Relaxed point defects in CuCNS (P63mc)

Each is one defect in a periodic cell, named by the atoms that it adds and removes. Nearby atoms may have rearranged, and its site needn't be the most stable one. Unless it was free, the lattice is the bulk crystal's, which may come from another functional.

B in place of one C atom (BC13Cu14N14S14, charge -1), loosely relaxed in r2SCAN:
56
Lattice="1.8945 9.8439 0 -7.5778 6.5626 0 -1.8945 3.2813 10.9145" pbc="T T T"
Cu -1.871 5.45 0.004
Cu -0.018 8.753 0.001
N 0 2.213 1.811
N -5.665 5.453 1.881
N -1.891 5.499 1.888
N -0.019 8.742 1.885
N -3.759 8.768 1.88
N -5.66 12.044 1.877
N -1.912 12.005 1.879
C -5.667 12.041 3.048
C -1.907 12.005 3.05
C -5.675 5.462 3.051
C -1.897 5.483 3.059
C -0.007 8.745 3.056
B -7.588 8.752 3.066
C -3.782 8.764 3.05
S -1.902 5.468 4.712
S -3.799 8.743 4.702
S -0.01 8.753 4.708
S -5.707 12.037 4.701
S -1.9 12.006 4.703
S -3.771 15.331 4.705
S -7.593 8.744 4.822
Cu -3.816 10.933 5.448
Cu -5.666 14.242 5.449
Cu -3.791 4.352 5.451
Cu -5.704 7.688 5.501
Cu -1.906 7.663 5.452
Cu -7.59 10.916 5.455
Cu 0.006 10.945 5.493
N -1.902 7.711 7.328
N -3.805 10.939 7.336
N -7.543 11.026 7.337
N -5.68 14.231 7.338
N -1.938 14.186 7.328
N -5.593 7.603 7.378
N -0.097 10.889 7.375
C -5.621 7.621 8.549
C -1.895 7.725 8.499
C -3.799 10.938 8.507
C -0.057 10.91 8.545
C -7.524 10.974 8.507
C -5.678 14.229 8.509
C -1.946 14.18 8.5
S -1.889 7.632 10.148
S -1.86 14.215 10.149
S -5.674 7.644 10.201
S -7.581 10.945 10.159
S -3.798 10.934 10.161
S -5.672 14.226 10.162
S -7.57 17.507 10.196
Cu -1.887 5.459 10.901
Cu -7.567 8.768 10.909
Cu -5.703 12.035 10.911
Cu -7.597 15.301 10.906
Cu -3.745 15.284 10.91

B in place of one C atom (BC13Cu14N14S14, charge +1, atomic moments summing to 1.8 μB), loosely relaxed in r2SCAN:
56
Lattice="1.8945 9.8439 0 -7.5778 6.5626 0 -1.8945 3.2813 10.9145" pbc="T T T"
Cu -0.023 2.172 0.031
N -0.004 2.204 1.829
N -5.683 5.472 1.882
N -1.875 5.487 1.881
N -3.798 8.757 1.876
N -0.002 8.771 1.88
N -5.674 12.015 1.875
N -1.872 12.008 1.88
C -3.81 8.755 3.045
C 0.002 8.767 3.049
C -5.679 12.015 3.045
C -1.875 12.01 3.049
C -5.691 5.47 3.051
C -1.881 5.48 3.05
B -7.581 8.752 3.099
S -1.891 5.485 4.707
S -0.002 8.75 4.706
S -3.807 8.768 4.702
S -5.688 12.015 4.703
S -1.889 12.022 4.707
S -3.793 15.302 4.708
S -7.568 8.737 4.832
Cu -7.59 10.939 5.446
Cu -5.677 14.222 5.446
Cu -3.779 4.382 5.453
Cu -5.669 7.66 5.47
Cu -1.916 7.702 5.451
Cu -0.001 10.943 5.459
Cu -3.8 10.955 5.453
N -1.892 7.682 7.333
N -3.787 10.947 7.343
N -7.586 10.98 7.345
N -5.684 14.212 7.34
N -1.895 14.211 7.332
N -5.626 7.617 7.369
N -0.051 10.912 7.363
C -5.65 7.636 8.538
C -1.889 7.684 8.502
C -3.787 10.947 8.512
C -0.028 10.917 8.532
C -7.571 10.959 8.514
C -5.676 14.219 8.51
C -1.9 14.208 8.502
S -1.881 7.65 10.157
S -5.689 7.656 10.193
S -7.584 10.944 10.168
S -3.797 10.937 10.17
S -5.669 14.221 10.167
S -1.883 14.208 10.156
S -7.579 17.499 10.188
Cu -3.785 8.731 10.91
Cu -7.591 8.758 10.91
Cu -5.7 12.016 10.908
Cu -1.917 12.023 10.91
Cu -7.587 15.314 10.902
Cu -3.777 15.288 10.909

B in place of one C atom (BC13Cu14N14S14, atomic moments summing to 0.9 μB), loosely relaxed in r2SCAN:
56
Lattice="1.8945 9.8439 0 -7.5778 6.5626 0 -1.8945 3.2813 10.9145" pbc="T T T"
Cu -0.071 2.161 0.03
Cu -1.889 5.457 0
N 0.001 2.205 1.832
N -5.664 5.456 1.882
N -1.883 5.502 1.883
N -3.78 8.765 1.879
N -0.005 8.765 1.881
N -5.673 12.022 1.877
N -1.888 12 1.877
C -3.8 8.758 3.049
C -5.679 12.021 3.047
C -1.89 12.003 3.046
C -5.673 5.462 3.052
C -1.889 5.489 3.053
B -7.582 8.754 3.098
C 0.004 8.764 3.051
S -1.905 5.488 4.707
S -3.807 8.748 4.704
S 0.007 8.755 4.706
S -5.699 12.022 4.703
S -1.903 12.02 4.702
S -3.775 15.314 4.708
S -7.579 8.746 4.835
Cu -5.665 14.225 5.449
Cu -3.782 4.364 5.454
Cu -5.692 7.672 5.465
Cu -1.91 7.688 5.451
Cu -7.596 10.939 5.45
Cu -3.808 10.935 5.452
Cu -0.015 10.944 5.471
N -1.897 7.694 7.332
N -3.794 10.945 7.34
N -7.565 11.012 7.345
N -5.679 14.224 7.339
N -1.901 14.2 7.33
N -5.611 7.606 7.361
N -0.068 10.908 7.369
C -5.637 7.624 8.531
C -1.893 7.698 8.502
C -3.789 10.946 8.51
C -0.035 10.922 8.539
C -7.548 10.97 8.514
C -5.675 14.225 8.509
C -1.905 14.198 8.5
S -5.678 7.645 10.185
S -1.895 7.643 10.154
S -7.582 10.941 10.167
S -3.796 10.937 10.166
S -5.67 14.224 10.164
S -1.881 14.199 10.153
S -7.565 17.505 10.191
Cu -7.566 8.763 10.91
Cu -5.701 12.029 10.91
Cu -1.913 12.017 10.912
Cu -7.591 15.306 10.904
Cu -3.764 15.285 10.907

P in place of one S atom (C14Cu14N14PS13, charge -1), loosely relaxed in r2SCAN:
56
Lattice="1.8945 9.8439 0 -7.5778 6.5626 0 -1.8945 3.2813 10.9145" pbc="T T T"
Cu -1.887 5.458 0.007
Cu -0.009 8.737 0.006
Cu -5.681 12.041 0.002
Cu -1.868 12.031 0.012
N -7.576 8.769 1.842
N -5.669 5.453 1.882
N -1.895 5.48 1.895
N -0.008 8.738 1.893
N -3.773 8.77 1.885
N -5.669 12.045 1.891
N -1.904 12.014 1.897
C -7.587 8.753 3.018
C -5.664 5.446 3.054
C -1.913 5.479 3.067
C -0.007 8.726 3.065
C -3.773 8.767 3.057
C -1.924 12.008 3.068
C -5.674 12.057 3.063
S -1.924 5.48 4.716
P -7.602 8.734 4.736
S -3.785 8.745 4.705
S -0.009 8.738 4.714
S -1.931 11.988 4.716
S -5.707 12.068 4.712
S -3.757 15.307 4.701
Cu -3.795 4.339 5.461
Cu -5.773 7.711 5.468
Cu -1.905 7.661 5.457
Cu -7.601 10.842 5.457
Cu -3.833 10.927 5.456
Cu 0.089 10.987 5.469
Cu -5.659 14.252 5.456
N -5.575 7.588 7.346
N -1.905 7.675 7.344
N -3.827 10.934 7.348
N -0.121 10.871 7.347
N -7.572 11.063 7.339
N -5.672 14.248 7.346
N -1.91 14.189 7.346
C -5.61 7.61 8.517
C -1.896 7.681 8.514
C -3.812 10.934 8.519
C -0.072 10.898 8.518
C -7.56 11.009 8.509
C -5.674 14.24 8.517
C -1.91 14.193 8.517
S -5.673 7.651 10.172
S -1.886 7.655 10.168
S -7.567 10.931 10.163
S -3.798 10.936 10.173
S -5.668 14.224 10.172
S -1.882 14.208 10.17
S -7.571 17.508 10.172
Cu -1.881 5.462 10.902
Cu -7.571 8.75 10.911
Cu -5.698 12.035 10.913

P in place of one S atom (C14Cu14N14PS13, charge +1, atomic moments summing to 1.7 μB), loosely relaxed in r2SCAN:
56
Lattice="1.8945 9.8439 0 -7.5778 6.5626 0 -1.8945 3.2813 10.9145" pbc="T T T"
Cu 0.003 2.178 0.003
Cu -5.68 5.466 0.001
Cu -1.893 5.453 0.002
Cu -3.799 8.736 0.001
Cu -0.012 8.741 0.008
Cu -1.894 12.015 0.004
N -5.686 5.471 1.891
N -1.882 5.477 1.89
N -7.575 8.766 1.854
N -3.799 8.752 1.887
N 0.008 8.775 1.896
N -5.685 12.018 1.888
N -1.88 12.017 1.89
C -7.578 8.756 3.027
C -5.697 5.459 3.06
C -1.885 5.485 3.059
C -3.809 8.751 3.056
C 0.012 8.776 3.066
C -5.697 12.007 3.058
C -1.885 12.014 3.06
S -1.893 5.49 4.716
P -7.563 8.747 4.742
S -3.829 8.762 4.713
S 0.003 8.752 4.725
S -5.708 11.99 4.717
S -1.896 12.023 4.718
S -3.805 15.302 4.718
Cu -7.599 10.848 5.448
Cu 0.062 10.997 5.443
Cu -3.781 4.377 5.457
Cu -5.744 7.689 5.454
Cu -1.913 7.717 5.452
Cu -3.805 10.954 5.455
Cu -5.672 14.173 5.452
N -1.89 7.691 7.339
N -3.793 10.948 7.346
N -7.608 10.989 7.349
N -5.695 14.194 7.346
N -1.885 14.215 7.34
N -5.628 7.601 7.354
N -0.061 10.918 7.352
C -5.652 7.626 8.524
C -1.89 7.678 8.509
C -3.789 10.947 8.516
C -0.031 10.923 8.522
C -7.586 10.965 8.519
C -5.688 14.208 8.516
C -1.891 14.215 8.509
S -5.682 7.654 10.175
S -1.891 7.651 10.162
S -7.573 10.935 10.169
S -3.792 10.935 10.171
S -5.676 14.217 10.17
S -1.888 14.216 10.163
S -7.571 17.507 10.175
Cu -7.578 15.317 10.912

P in place of one S atom (C14Cu14N14PS13, atomic moments summing to 0.8 μB), loosely relaxed in r2SCAN:
56
Lattice="1.8945 9.8439 0 -7.5778 6.5626 0 -1.8945 3.2813 10.9145" pbc="T T T"
Cu -1.892 5.453 0.003
Cu -0.015 8.741 0.001
N 0.007 2.216 1.815
N -5.662 5.451 1.883
N -1.887 5.484 1.885
N -3.796 8.755 1.884
N 0.011 8.779 1.888
N -5.688 12.018 1.886
N -1.889 12.013 1.876
C -7.586 8.749 2.988
C -1.91 12.008 3.046
C -5.67 5.43 3.053
C -1.9 5.496 3.055
C -3.801 8.747 3.055
C 0.021 8.779 3.058
C -5.712 12.001 3.057
S -1.934 5.518 4.708
P -7.573 8.728 4.708
S -3.819 8.729 4.71
S 0.033 8.773 4.714
S -5.741 11.981 4.714
S -1.939 12.024 4.701
S -3.772 15.262 4.708
Cu -5.792 7.662 5.438
Cu -1.882 7.718 5.447
Cu -7.664 10.827 5.44
Cu -3.818 10.932 5.448
Cu 0.042 10.995 5.446
Cu -3.779 4.365 5.455
Cu -5.662 14.171 5.453
N -5.602 7.576 7.334
N -1.87 7.699 7.331
N -3.811 10.943 7.34
N -7.62 10.995 7.337
N -5.689 14.196 7.343
N -1.88 14.197 7.334
N -0.089 10.918 7.351
C -5.626 7.607 8.504
C -1.873 7.695 8.501
C -3.797 10.948 8.511
C -0.043 10.925 8.521
C -7.584 10.969 8.507
C -5.682 14.21 8.513
C -1.885 14.205 8.503
S -5.67 7.652 10.16
S -1.883 7.67 10.154
S -7.564 10.929 10.16
S -3.79 10.934 10.166
S -5.666 14.227 10.167
S -1.876 14.21 10.156
S -7.566 17.511 10.176
Cu -1.887 5.477 10.867
Cu -7.558 8.75 10.911
Cu -5.692 12.034 10.909
Cu -7.57 15.32 10.911
Cu -3.759 15.305 10.906

P in place of one S atom (C14Cu14N14PS13, charge +2, atomic moments summing to 0.8 μB), loosely relaxed in r2SCAN:
56
Lattice="1.8945 9.8439 0 -7.5778 6.5626 0 -1.8945 3.2813 10.9145" pbc="T T T"
N -7.558 8.767 1.83
N -5.686 5.47 1.884
N -1.881 5.48 1.883
N -3.8 8.742 1.879
N 0.016 8.78 1.885
N -5.686 12.004 1.878
N -1.882 12.021 1.875
C -7.569 8.742 3.002
C -3.811 8.739 3.048
C -5.702 11.984 3.046
C -1.883 12.016 3.044
C -5.694 5.447 3.052
C -1.882 5.49 3.051
C 0.021 8.781 3.054
S -1.893 5.505 4.71
P -7.568 8.731 4.722
S -3.828 8.748 4.708
S 0.025 8.771 4.715
S -5.732 11.955 4.709
S -1.889 12.026 4.706
S -3.806 15.276 4.714
Cu -5.765 7.687 5.439
Cu -1.892 7.732 5.443
Cu -7.634 10.831 5.439
Cu -3.806 10.958 5.446
Cu 0.055 10.996 5.433
Cu -5.684 14.146 5.448
Cu -3.773 4.385 5.453
N -3.764 4.374 7.339
N -5.628 7.596 7.341
N -1.881 7.689 7.332
N -3.777 10.946 7.34
N -0.057 10.922 7.344
N -7.612 10.967 7.343
N -5.699 14.169 7.343
C -5.652 7.625 8.511
C -1.883 7.679 8.5
C -3.775 10.947 8.509
C -0.027 10.922 8.513
C -7.585 10.956 8.511
C -5.685 14.194 8.512
C -1.877 14.219 8.507
S -5.683 7.664 10.166
S -1.89 7.656 10.157
S -7.569 10.939 10.166
S -3.784 10.935 10.167
S -5.675 14.212 10.169
S -1.886 14.224 10.165
S -7.577 17.499 10.171
Cu -1.903 5.478 10.89
Cu -3.792 8.74 10.91
Cu -7.6 8.758 10.906
Cu -5.696 12.013 10.908
Cu -1.915 12.032 10.91
Cu -7.585 15.317 10.899
Cu -3.812 15.315 10.902

As in place of one S atom (AsC14Cu14N14S13, charge -1), loosely relaxed in r2SCAN:
56
Lattice="1.8945 9.8439 0 -7.5778 6.5626 0 -1.8945 3.2813 10.9145" pbc="T T T"
Cu -1.883 5.458 0.009
Cu -0.014 8.737 0.006
Cu -1.861 12.013 0.01
N -0.008 2.204 1.8
N -5.661 5.459 1.875
N -1.888 5.487 1.894
N -0.02 8.745 1.89
N -3.765 8.781 1.882
N -5.667 12.039 1.884
N -1.903 11.997 1.895
C -5.651 5.447 3.047
C -7.592 8.749 2.972
C -1.918 5.488 3.065
C -0.015 8.72 3.062
C -3.763 8.775 3.054
C -1.935 11.993 3.066
C -5.668 12.069 3.055
S -1.938 5.487 4.713
S -3.769 8.749 4.702
S -0.017 8.713 4.71
S -1.961 11.976 4.715
S -5.692 12.106 4.704
S -3.739 15.299 4.694
As -7.609 8.739 4.832
Cu -3.785 4.319 5.452
Cu -5.667 7.651 5.513
Cu -1.907 7.657 5.45
Cu -3.879 10.917 5.458
Cu -0.038 10.903 5.511
Cu -7.571 10.98 5.462
Cu -5.647 14.285 5.452
N -1.905 7.681 7.33
N -3.852 10.932 7.344
N -7.564 11.161 7.343
N -1.911 14.17 7.331
N -5.658 14.271 7.339
N -5.491 7.54 7.379
N -0.206 10.816 7.382
C -5.56 7.583 8.548
C -1.895 7.688 8.5
C -3.825 10.933 8.515
C -0.118 10.868 8.549
C -7.552 11.06 8.51
C -1.914 14.18 8.502
C -5.666 14.254 8.509
S -5.664 7.641 10.199
S -1.884 7.659 10.154
S -7.558 10.939 10.161
S -3.796 10.932 10.169
S -5.672 14.231 10.164
S -1.883 14.202 10.155
S -7.575 17.503 10.198
Cu -1.883 5.458 10.844
Cu -7.568 8.754 10.906
Cu -5.687 12.047 10.911
Cu -7.58 15.314 10.913

As in place of one S atom (AsC14Cu14N14S13, charge +1, atomic moments summing to 1.6 μB), loosely relaxed in r2SCAN:
56
Lattice="1.8945 9.8439 0 -7.5778 6.5626 0 -1.8945 3.2813 10.9145" pbc="T T T"
Cu -1.89 5.456 0.001
Cu -0.016 8.738 0.001
N -0.005 2.197 1.82
N -5.679 5.477 1.882
N -1.872 5.487 1.883
N -3.789 8.757 1.876
N -0.005 8.775 1.885
N -5.681 12.013 1.875
N -1.884 12.004 1.88
C -7.585 8.747 2.989
C -3.798 8.757 3.045
C -5.692 12.013 3.044
C -1.895 12.007 3.049
C -5.691 5.463 3.051
C -1.888 5.497 3.052
C 0 8.765 3.054
S -1.924 5.511 4.709
S 0.011 8.74 4.713
S -3.792 8.782 4.704
S -5.705 12.008 4.705
S -1.918 12.028 4.708
S -3.799 15.266 4.711
As -7.568 8.749 4.849
Cu -3.777 4.364 5.46
Cu -5.602 7.598 5.484
Cu -1.909 7.716 5.455
Cu -0.071 10.915 5.481
Cu -7.606 11.016 5.453
Cu -3.816 10.964 5.459
Cu -5.669 14.178 5.456
N -1.895 7.697 7.338
N -3.803 10.947 7.346
N -5.688 14.201 7.344
N -1.891 14.208 7.337
N -5.569 7.572 7.381
N -0.124 10.879 7.382
N -7.601 11.05 7.354
C -5.62 7.612 8.549
C -1.893 7.682 8.507
C -3.792 10.945 8.516
C -0.062 10.903 8.55
C -7.577 10.993 8.522
C -5.683 14.213 8.514
C -1.898 14.209 8.507
S -5.679 7.647 10.199
S -1.89 7.655 10.159
S -7.563 10.936 10.172
S -3.796 10.935 10.17
S -5.68 14.222 10.167
S -1.887 14.207 10.159
S -7.57 17.505 10.198
Cu -1.895 5.458 10.87
Cu -7.571 8.749 10.909
Cu -5.687 12.034 10.907
Cu -7.583 15.314 10.905
Cu -3.781 15.281 10.911

As in place of one S atom (AsC14Cu14N14S13, charge +3), loosely relaxed in r2SCAN:
56
Lattice="1.8945 9.8439 0 -7.5778 6.5626 0 -1.8945 3.2813 10.9145" pbc="T T T"
N -0.013 2.198 1.839
N -5.705 5.484 1.894
N -1.88 5.5 1.885
N -3.805 8.758 1.888
N -0.012 8.785 1.89
N -5.69 12.01 1.885
N -1.888 12.019 1.884
C -7.595 8.758 3.007
C -5.717 5.467 3.062
C -1.891 5.518 3.052
C -3.821 8.759 3.055
C -0.008 8.786 3.058
C -5.702 12.005 3.052
C -1.891 12.022 3.052
S -1.928 5.552 4.712
S -3.827 8.786 4.718
S 0.019 8.782 4.722
S -5.72 11.983 4.716
S -1.905 12.061 4.715
S -3.828 15.284 4.725
As -7.587 8.751 4.873
Cu -1.883 7.762 5.448
Cu -7.643 11.018 5.439
Cu -3.806 10.998 5.447
Cu -3.773 4.423 5.45
Cu -5.642 7.633 5.475
Cu -0.097 10.935 5.501
Cu -5.689 14.165 5.453
N -3.79 4.384 7.335
N -1.906 7.703 7.337
N -7.604 11.037 7.348
N -3.79 10.953 7.341
N -5.708 14.196 7.346
N -5.596 7.599 7.379
N -0.101 10.9 7.394
C -5.643 7.625 8.547
C -1.899 7.687 8.505
C -3.789 10.948 8.51
C -7.587 10.988 8.515
C -5.695 14.208 8.514
C -1.9 14.222 8.503
C -0.051 10.915 8.561
S -5.693 7.655 10.203
S -1.895 7.654 10.164
S -7.58 10.942 10.171
S -3.797 10.933 10.17
S -5.689 14.214 10.174
S -1.903 14.214 10.162
S -7.581 17.5 10.214
Cu -1.921 5.452 10.889
Cu -3.789 8.729 10.906
Cu -7.599 8.755 10.91
Cu -5.698 12.008 10.912
Cu -1.916 12.019 10.913
Cu -7.59 15.31 10.905
Cu -3.82 15.281 10.908

As in place of one S atom (AsC14Cu14N14S13, atomic moments summing to 0.8 μB), loosely relaxed in r2SCAN:
56
Lattice="1.8945 9.8439 0 -7.5778 6.5626 0 -1.8945 3.2813 10.9145" pbc="T T T"
Cu -1.889 5.452 0.001
N -0.009 2.212 1.788
N -5.654 5.449 1.878
N -1.876 5.496 1.88
N -3.788 8.763 1.877
N 0.002 8.78 1.88
N -5.683 12.012 1.878
N -1.889 11.991 1.871
C -5.66 5.424 3.048
C -1.902 5.513 3.05
C -7.602 8.746 2.958
C -3.793 8.754 3.047
C 0.016 8.772 3.05
C -5.705 12.007 3.049
C -1.918 11.99 3.041
S -1.951 5.544 4.701
S -3.802 8.737 4.703
S 0.034 8.755 4.705
S -5.737 11.996 4.706
S -1.957 12.023 4.695
S -3.767 15.249 4.701
As -7.598 8.736 4.815
Cu -5.71 7.62 5.439
Cu -1.878 7.732 5.447
Cu -3.824 10.925 5.45
Cu -7.662 10.975 5.447
Cu -3.768 4.36 5.452
Cu -0.103 10.913 5.492
Cu -5.662 14.184 5.457
N -5.534 7.534 7.339
N -1.87 7.712 7.326
N -3.824 10.94 7.339
N -7.61 11.072 7.343
N -5.678 14.206 7.343
N -1.879 14.179 7.327
N -0.149 10.874 7.384
C -5.586 7.583 8.508
C -1.871 7.704 8.496
C -3.803 10.944 8.509
C -7.574 11.006 8.511
C -5.676 14.216 8.513
C -1.888 14.191 8.497
C -0.072 10.902 8.552
S -1.881 7.67 10.147
S -1.868 14.204 10.148
S -5.665 7.641 10.163
S -7.559 10.93 10.161
S -3.793 10.934 10.164
S -5.667 14.227 10.166
S -7.561 17.514 10.2
Cu -1.884 5.481 10.833
Cu -7.55 8.753 10.908
Cu -5.688 12.043 10.904
Cu -1.912 12.022 10.913
Cu -7.572 15.317 10.906
Cu -3.751 15.287 10.903

As in place of one S atom (AsC14Cu14N14S13, charge +2, atomic moments summing to 0.7 μB), loosely relaxed in r2SCAN:
56
Lattice="1.8945 9.8439 0 -7.5778 6.5626 0 -1.8945 3.2813 10.9145" pbc="T T T"
N -0.003 2.193 1.824
N -5.679 5.472 1.885
N -1.869 5.495 1.882
N -3.787 8.754 1.877
N 0.003 8.779 1.885
N -5.685 12.003 1.877
N -1.882 12.003 1.88
C -7.582 8.744 2.993
C -3.798 8.753 3.046
C -5.698 11.998 3.045
C -1.891 12.007 3.048
C -5.689 5.454 3.053
C -1.884 5.509 3.05
C 0.011 8.774 3.053
S -1.928 5.531 4.71
S -3.787 8.781 4.706
S 0.027 8.753 4.715
S -5.711 11.99 4.708
S -1.91 12.035 4.71
S -3.809 15.266 4.715
As -7.604 8.737 4.856
Cu -1.888 7.738 5.447
Cu -7.625 11.022 5.445
Cu -3.775 4.379 5.458
Cu -5.613 7.613 5.464
Cu -0.092 10.908 5.489
Cu -3.813 10.973 5.453
Cu -5.677 14.157 5.456
N -1.886 7.698 7.335
N -3.792 10.95 7.345
N -5.691 14.189 7.347
N -1.878 14.209 7.339
N -5.568 7.572 7.371
N -0.113 10.888 7.389
N -7.605 11.04 7.353
C -5.621 7.611 8.539
C -1.887 7.682 8.504
C -3.783 10.947 8.514
C -7.58 10.988 8.521
C -5.683 14.204 8.516
C -1.885 14.209 8.508
C -0.054 10.907 8.557
S -5.681 7.646 10.193
S -1.89 7.649 10.161
S -7.56 10.934 10.177
S -3.785 10.936 10.174
S -5.683 14.212 10.174
S -1.884 14.209 10.167
S -7.568 17.5 10.21
Cu -1.902 5.462 10.872
Cu -3.789 8.74 10.908
Cu -7.581 8.755 10.906
Cu -5.692 12.021 10.904
Cu -1.91 12.026 10.911
Cu -7.591 15.315 10.901
Cu -3.8 15.28 10.906

Si in place of one S atom (C14Cu14N14S13Si, charge -2), loosely relaxed in r2SCAN:
56
Lattice="1.8945 9.8439 0 -7.5778 6.5626 0 -1.8945 3.2813 10.9145" pbc="T T T"
Cu -1.878 5.456 0.023
Cu -0.01 8.734 0.006
Cu -3.788 8.769 -0.001
Cu -5.681 12.037 0.009
Cu -1.855 12.02 0.019
N -0.005 2.239 1.792
N -5.643 5.42 1.858
N -1.893 5.506 1.905
N -0.037 8.719 1.889
N -3.732 8.796 1.882
N -5.655 12.046 1.893
N -1.919 11.98 1.899
C -5.623 5.397 3.032
C -7.597 8.767 2.971
C -1.936 5.511 3.078
C -0.03 8.684 3.061
C -3.719 8.791 3.055
C -1.972 11.978 3.07
C -5.662 12.093 3.065
S -1.935 5.488 4.719
S -0.024 8.712 4.702
S -3.771 8.757 4.694
S -1.998 11.958 4.712
S -5.722 12.135 4.707
S -3.713 15.288 4.67
Si -7.622 8.747 4.798
Cu -3.77 4.296 5.446
Cu -1.91 7.66 5.447
Cu -3.924 10.927 5.448
Cu -5.644 14.323 5.447
Cu -5.77 7.687 5.54
Cu -7.549 10.866 5.528
Cu 0.019 10.979 5.533
N -1.904 7.692 7.328
N -3.88 10.927 7.336
N -1.912 14.146 7.327
N -5.644 14.296 7.333
N -5.399 7.482 7.369
N -0.294 10.77 7.375
N -7.554 11.259 7.363
C -5.483 7.535 8.539
C -1.89 7.703 8.499
C -0.183 10.832 8.542
C -3.84 10.926 8.507
C -7.541 11.132 8.531
C -1.916 14.163 8.498
C -5.658 14.269 8.504
S -5.65 7.637 10.184
S -1.878 7.661 10.152
S -7.552 10.939 10.175
S -3.793 10.929 10.159
S -5.667 14.234 10.157
S -1.878 14.201 10.151
S -7.576 17.5 10.186
Cu -1.884 5.455 10.852
Cu -7.567 8.748 10.893

Si in place of one S atom (C14Cu14N14S13Si), loosely relaxed in r2SCAN:
56
Lattice="1.8945 9.8439 0 -7.5778 6.5626 0 -1.8945 3.2813 10.9145" pbc="T T T"
Cu -5.667 5.455 0.005
Cu -0.037 8.749 0.071
Cu -5.667 12.027 0.069
N -0.014 2.228 1.719
N -5.641 5.413 1.897
N -1.867 5.504 1.875
N -3.79 8.753 1.89
N 0.01 8.87 1.944
N -5.751 11.959 1.946
N -1.9 12.012 1.871
C -7.555 8.733 2.885
C -1.899 5.556 3.043
C -1.957 12.021 3.04
C -3.764 8.745 3.061
C 0.076 8.934 3.11
C -5.832 11.912 3.113
C -3.772 15.196 3.067
S -1.957 5.676 4.69
Si -7.391 8.586 4.702
S -3.728 8.735 4.714
S -2.079 12.019 4.687
S -3.803 15.113 4.717
S 0.16 9.028 4.757
S -5.963 11.841 4.763
Cu -3.684 4.354 5.448
Cu -5.618 7.517 5.441
Cu -1.709 7.889 5.444
Cu -5.764 14.076 5.449
Cu -0.565 4.007 5.525
Cu -3.951 10.934 5.454
Cu 0.013 11.71 5.623
N -1.761 7.802 7.32
N -3.874 10.957 7.346
N -5.75 14.133 7.346
N -1.862 14.194 7.324
N -5.433 7.453 7.35
N -7.778 10.952 7.365
N -0.152 11.148 7.442
C -5.536 7.546 8.513
C -1.818 7.758 8.486
C -7.653 10.944 8.528
C -3.825 10.958 8.516
C -5.721 14.182 8.515
C -1.89 14.195 8.492
C -0.091 11.031 8.605
S -1.877 7.687 10.136
S -1.891 14.2 10.144
S -5.661 7.645 10.162
S -7.559 10.929 10.176
S -3.788 10.944 10.172
S -5.678 14.227 10.17
S -7.589 17.496 10.254
Cu -1.919 5.501 10.785
Cu -3.785 8.74 10.91
Cu -5.689 12.041 10.913
Cu -3.762 15.297 10.904

Si in place of one S atom (C14Cu14N14S13Si, charge +2), loosely relaxed in r2SCAN:
56
Lattice="1.8945 9.8439 0 -7.5778 6.5626 0 -1.8945 3.2813 10.9145" pbc="T T T"
Cu -5.692 5.472 0.015
Cu -0.019 8.744 0.002
N 0.007 2.192 1.773
N -5.714 5.503 1.903
N -1.856 5.482 1.88
N -3.806 8.747 1.878
N 0.002 8.8 1.886
N -5.699 11.987 1.876
N -1.872 12.007 1.881
C -7.567 8.734 2.942
C -1.854 5.482 3.048
C -3.83 8.746 3.046
C -5.706 11.969 3.044
C -1.857 12.013 3.049
C -5.734 5.495 3.071
C 0.008 8.804 3.054
S -1.878 5.481 4.709
S -3.845 8.774 4.708
S 0.021 8.784 4.719
S -5.688 11.932 4.709
S -1.841 12.069 4.712
S -3.864 15.313 4.734
Si -7.558 8.711 4.776
Cu -3.726 10.986 5.442
Cu -5.697 14.12 5.442
Cu -3.799 4.435 5.45
Cu -5.663 7.634 5.539
Cu -1.899 7.733 5.45
Cu -7.587 10.934 5.458
Cu -0.01 10.961 5.519
N -3.802 4.396 7.326
N -1.906 7.681 7.329
N -3.762 10.957 7.331
N -5.712 14.163 7.332
N -5.613 7.617 7.417
N -0.068 10.915 7.405
N -7.587 10.956 7.353
C -1.901 7.674 8.498
C -7.573 10.94 8.522
C -3.769 10.951 8.501
C -5.697 14.189 8.502
C -1.906 14.228 8.495
C -5.655 7.64 8.587
C -0.03 10.924 8.574
S -1.899 7.659 10.149
S -1.9 14.214 10.149
S -5.695 7.652 10.231
S -7.561 10.937 10.17
S -3.789 10.937 10.157
S -5.691 14.216 10.156
S -7.574 17.505 10.22
Cu -1.906 5.461 10.841
Cu -3.79 8.744 10.913
Cu -5.678 12.023 10.91
Cu -7.589 15.31 10.907
Cu -3.81 15.267 10.913

Si in place of one S atom (C14Cu14N14S13Si, charge -1, atomic moments summing to 0.6 μB), loosely relaxed in r2SCAN:
56
Lattice="1.8945 9.8439 0 -7.5778 6.5626 0 -1.8945 3.2813 10.9145" pbc="T T T"
Cu -5.668 5.46 0.006
Cu -1.889 5.451 0.003
Cu -3.8 8.761 0.001
Cu -0.025 8.752 0.039
Cu -5.675 12.037 0.026
Cu -1.867 12.016 -0.001
N -0.045 2.262 1.733
N -5.626 5.417 1.896
N -1.87 5.494 1.883
N -3.779 8.76 1.892
N -0.023 8.786 1.918
N -5.69 12.016 1.913
N -1.901 11.996 1.882
C -7.585 8.764 2.904
C -5.638 5.368 3.068
C -1.908 5.534 3.052
C -3.753 8.755 3.064
C 0.031 8.799 3.089
C -5.74 12.001 3.084
C -1.957 11.998 3.052
S -1.958 5.635 4.697
Si -7.411 8.644 4.708
S -3.719 8.719 4.712
S 0.091 8.884 4.731
S -5.865 11.962 4.729
S -2.05 11.976 4.697
S -3.749 15.17 4.714
Cu -3.685 4.314 5.449
Cu -1.76 7.806 5.444
Cu -5.69 14.154 5.45
Cu -5.659 7.564 5.484
Cu -3.954 10.898 5.454
Cu -0.577 4.034 5.559
Cu 0.02 11.685 5.63
N -1.81 7.777 7.318
N -3.887 10.929 7.345
N -5.702 14.183 7.344
N -1.884 14.177 7.326
N -5.425 7.455 7.364
N -7.793 11.016 7.371
N -0.202 11.152 7.431
C -5.525 7.541 8.528
C -1.845 7.751 8.487
C -3.84 10.938 8.515
C -7.66 10.981 8.534
C -5.69 14.209 8.514
C -1.911 14.182 8.496
C -0.116 11.038 8.594
S -1.878 7.68 10.136
S -1.887 14.201 10.147
S -5.671 7.644 10.175
S -7.567 10.926 10.182
S -3.796 10.939 10.17
S -5.674 14.23 10.17
S -7.575 17.513 10.24
Cu -1.907 5.494 10.797
